Relaxed surfaces of SiCu5 (C2/m)

Miller indices refer to the conventional cell with roughly a = 4.4 Å, b = 7.6 Å, c = 8.4 Å, beta = 100.0°. A slab's termination, or an adsorbate's site, needn't be the most stable one. Unless it was free, the lattice is the bulk crystal's, which may come from another functional.

A (001) slab (20 Cu and 4 Si atoms), relaxed in r2SCAN:
24
Lattice="4.3892 0 0 -2.1778 3.8107 0 0 0 28.7028" pbc="T T F"
Cu 2.632 2.008 7.044
Cu 0.437 3.282 7.044
Si 0.432 0.744 7.11
Cu 3.359 0.728 9.161
Cu 1.156 1.993 9.159
Cu -1.035 3.277 9.161
Cu 1.883 0.715 11.217
Cu -0.313 1.99 11.217
Cu 1.884 3.247 11.223
Si 0.399 0.687 13.195
Cu 2.589 1.984 13.34
Cu 0.438 3.232 13.34
Cu 1.774 0.578 15.363
Cu -0.378 1.827 15.363
Si 1.812 3.123 15.508
Cu 0.327 0.564 17.48
Cu 2.524 1.821 17.485
Cu 0.329 3.095 17.485
Cu 3.246 0.533 19.542
Cu 1.055 1.818 19.544
Cu -1.148 3.083 19.542
Si 1.78 3.067 21.593
Cu 1.774 0.529 21.659
Cu -0.421 1.803 21.659

A (001) slab with H added as an adsorbate (60 Cu, 1 H and 12 Si atoms), relaxed in r2SCAN with the first 36 atoms held:
73
Lattice="-6.567 3.8107 0 -0.0335 -7.6215 0 0 0 28.7028" pbc="T T F"
Cu -1.79 -5.614 5.794
Cu -3.986 -4.34 5.794
Cu -3.968 -1.803 5.794
Cu -6.163 -0.529 5.794
Cu -1.774 -0.529 5.794
Cu -6.146 2.008 5.794
Si -6.169 -3.067 5.86
Si -1.78 -3.067 5.86
Si -3.958 0.744 5.86
Cu -1.064 -6.894 7.911
Cu -3.266 -5.629 7.909
Cu -5.457 -4.344 7.911
Cu -1.068 -4.344 7.911
Cu -3.242 -3.083 7.911
Cu -5.444 -1.818 7.909
Cu -1.055 -1.818 7.909
Cu -3.246 -0.533 7.911
Cu -5.419 0.728 7.911
Cu -0.347 -5.632 9.967
Cu -2.539 -4.375 9.973
Cu -4.718 -3.095 9.967
Cu -0.329 -3.095 9.967
Cu -2.524 -1.821 9.967
Cu -4.717 -0.564 9.973
Cu -0.327 -0.564 9.973
Cu -2.506 0.715 9.967
Cu -4.702 1.99 9.967
Si -6.202 -3.123 11.945
Si -1.812 -3.123 11.945
Si -3.99 0.687 11.945
Cu -1.834 -5.638 12.09
Cu -3.985 -4.389 12.09
Cu -4.011 -1.827 12.09
Cu -6.163 -0.578 12.09
Cu -1.774 -0.578 12.09
Cu -6.189 1.984 12.09
Cu -0.412 -5.803 14.121
Cu -4.825 -3.243 14.123
Cu -0.439 -3.241 14.12
Cu -2.591 -1.99 14.127
Cu -2.612 0.568 14.129
Cu -4.767 1.818 14.12
Si -2.613 -4.513 14.285
Si -4.792 -0.702 14.285
Si -0.399 -0.7 14.281
Cu -6.272 -3.254 16.24
Cu -1.887 -3.256 16.245
Cu -4.064 0.554 16.248
Cu -6.252 1.81 16.244
Cu -1.901 -5.811 16.252
Cu -4.09 -4.536 16.261
Cu -4.078 -1.999 16.255
Cu -6.267 -0.724 16.254
Cu -1.877 -0.726 16.26
Cu -1.186 -4.557 18.283
Cu -3.362 -3.296 18.323
Cu -5.54 -2.01 18.321
Cu -1.149 -2.018 18.308
Cu -3.357 -0.745 18.309
Cu -5.527 0.518 18.318
Cu -1.137 0.523 18.305
Cu -3.341 1.803 18.327
Cu -5.551 3.066 18.307
Si -0.535 -0.762 20.344
Cu -0.467 -5.828 20.405
Si -2.62 -4.575 20.353
Cu -0.453 -3.315 20.402
Si -4.814 -0.764 20.36
Cu -4.811 -3.294 20.47
Cu -2.647 -2.032 20.453
Cu -2.632 0.517 20.458
Cu -4.8 1.775 20.467
H -5.672 3.046 21.315

A (001) slab with H added as an adsorbate (60 Cu, 1 H and 12 Si atoms), relaxed in r2SCAN with the first 36 atoms held:
73
Lattice="-6.567 3.8107 0 -0.0335 -7.6215 0 0 0 28.7028" pbc="T T F"
Cu -1.79 -5.614 5.794
Cu -3.986 -4.34 5.794
Cu -3.968 -1.803 5.794
Cu -6.163 -0.529 5.794
Cu -1.774 -0.529 5.794
Cu -6.146 2.008 5.794
Si -6.169 -3.067 5.86
Si -1.78 -3.067 5.86
Si -3.958 0.744 5.86
Cu -1.064 -6.894 7.911
Cu -3.266 -5.629 7.909
Cu -5.457 -4.344 7.911
Cu -1.068 -4.344 7.911
Cu -3.242 -3.083 7.911
Cu -5.444 -1.818 7.909
Cu -1.055 -1.818 7.909
Cu -3.246 -0.533 7.911
Cu -5.419 0.728 7.911
Cu -0.347 -5.632 9.967
Cu -2.539 -4.375 9.973
Cu -4.718 -3.095 9.967
Cu -0.329 -3.095 9.967
Cu -2.524 -1.821 9.967
Cu -4.717 -0.564 9.973
Cu -0.327 -0.564 9.973
Cu -2.506 0.715 9.967
Cu -4.702 1.99 9.967
Si -6.202 -3.123 11.945
Si -1.812 -3.123 11.945
Si -3.99 0.687 11.945
Cu -1.834 -5.638 12.09
Cu -3.985 -4.389 12.09
Cu -4.011 -1.827 12.09
Cu -6.163 -0.578 12.09
Cu -1.774 -0.578 12.09
Cu -6.189 1.984 12.09
Cu -0.419 -5.806 14.124
Cu -4.832 -3.245 14.124
Cu -0.443 -3.243 14.125
Cu -2.595 -1.993 14.125
Cu -2.619 0.568 14.123
Cu -4.774 1.818 14.123
Si -2.623 -4.52 14.295
Si -4.799 -0.706 14.285
Si -0.406 -0.7 14.283
Cu -1.897 -3.269 16.247
Cu -4.07 0.551 16.239
Cu -1.903 -5.815 16.268
Cu -4.104 -4.537 16.268
Cu -6.282 -3.262 16.255
Cu -4.086 -2.005 16.256
Cu -6.28 -0.732 16.256
Cu -1.887 -0.724 16.253
Cu -6.259 1.813 16.253
Cu -1.193 -4.565 18.336
Cu -3.372 -3.301 18.336
Cu -5.557 -2.012 18.326
Cu -1.179 -2.033 18.285
Cu -3.373 -0.751 18.296
Cu -5.545 0.509 18.296
Cu -1.147 0.504 18.338
Cu -3.347 1.796 18.308
Cu -5.56 3.065 18.338
Si -4.816 -0.735 20.348
Si -2.654 -4.573 20.376
Si -0.473 -0.816 20.354
Cu -2.64 0.51 20.416
Cu -4.814 1.771 20.416
Cu -0.46 -5.811 20.494
Cu -4.817 -3.283 20.494
Cu -0.451 -3.301 20.452
Cu -2.642 -2.029 20.452
H -6.346 -3.373 21.333

A (001) slab with H added as an adsorbate (60 Cu, 1 H and 12 Si atoms), relaxed in r2SCAN with the first 36 atoms held:
73
Lattice="-6.567 3.8107 0 -0.0335 -7.6215 0 0 0 28.7028" pbc="T T F"
Cu -1.79 -5.614 5.794
Cu -3.986 -4.34 5.794
Cu -3.968 -1.803 5.794
Cu -6.163 -0.529 5.794
Cu -1.774 -0.529 5.794
Cu -6.146 2.008 5.794
Si -6.169 -3.067 5.86
Si -1.78 -3.067 5.86
Si -3.958 0.744 5.86
Cu -1.064 -6.894 7.911
Cu -3.266 -5.629 7.909
Cu -5.457 -4.344 7.911
Cu -1.068 -4.344 7.911
Cu -3.242 -3.083 7.911
Cu -5.444 -1.818 7.909
Cu -1.055 -1.818 7.909
Cu -3.246 -0.533 7.911
Cu -5.419 0.728 7.911
Cu -0.347 -5.632 9.967
Cu -2.539 -4.375 9.973
Cu -4.718 -3.095 9.967
Cu -0.329 -3.095 9.967
Cu -2.524 -1.821 9.967
Cu -4.717 -0.564 9.973
Cu -0.327 -0.564 9.973
Cu -2.506 0.715 9.967
Cu -4.702 1.99 9.967
Si -6.202 -3.123 11.945
Si -1.812 -3.123 11.945
Si -3.99 0.687 11.945
Cu -1.834 -5.638 12.09
Cu -3.985 -4.389 12.09
Cu -4.011 -1.827 12.09
Cu -6.163 -0.578 12.09
Cu -1.774 -0.578 12.09
Cu -6.189 1.984 12.09
Cu -0.404 -5.78 14.12
Cu -4.818 -3.219 14.12
Cu -0.427 -3.217 14.119
Cu -2.581 -1.968 14.119
Cu -2.607 0.592 14.124
Cu -4.76 1.841 14.124
Si -2.602 -4.484 14.277
Si -4.782 -0.677 14.273
Si -0.391 -0.673 14.277
Cu -1.876 -5.765 16.247
Cu -4.074 -4.489 16.247
Cu -6.255 -3.215 16.249
Cu -1.866 -3.216 16.243
Cu -4.055 -1.957 16.24
Cu -6.255 -0.681 16.24
Cu -1.862 -0.676 16.245
Cu -4.045 0.593 16.247
Cu -6.23 1.858 16.245
Cu -1.158 -4.503 18.313
Cu -3.335 -3.239 18.313
Cu -5.513 -1.936 18.305
Cu -1.129 -1.946 18.278
Cu -3.329 -0.696 18.298
Cu -5.52 0.575 18.298
Cu -1.114 0.581 18.316
Cu -3.312 1.855 18.3
Cu -5.509 3.132 18.316
Si -0.415 -0.715 20.345
Si -4.745 -0.612 20.338
Si -2.621 -4.516 20.356
Cu -0.412 -3.211 20.394
Cu -2.584 -1.951 20.394
Cu -2.576 0.588 20.448
Cu -4.778 1.866 20.448
Cu -0.441 -5.775 20.457
Cu -4.795 -3.248 20.457
H -5.454 -1.836 21.318
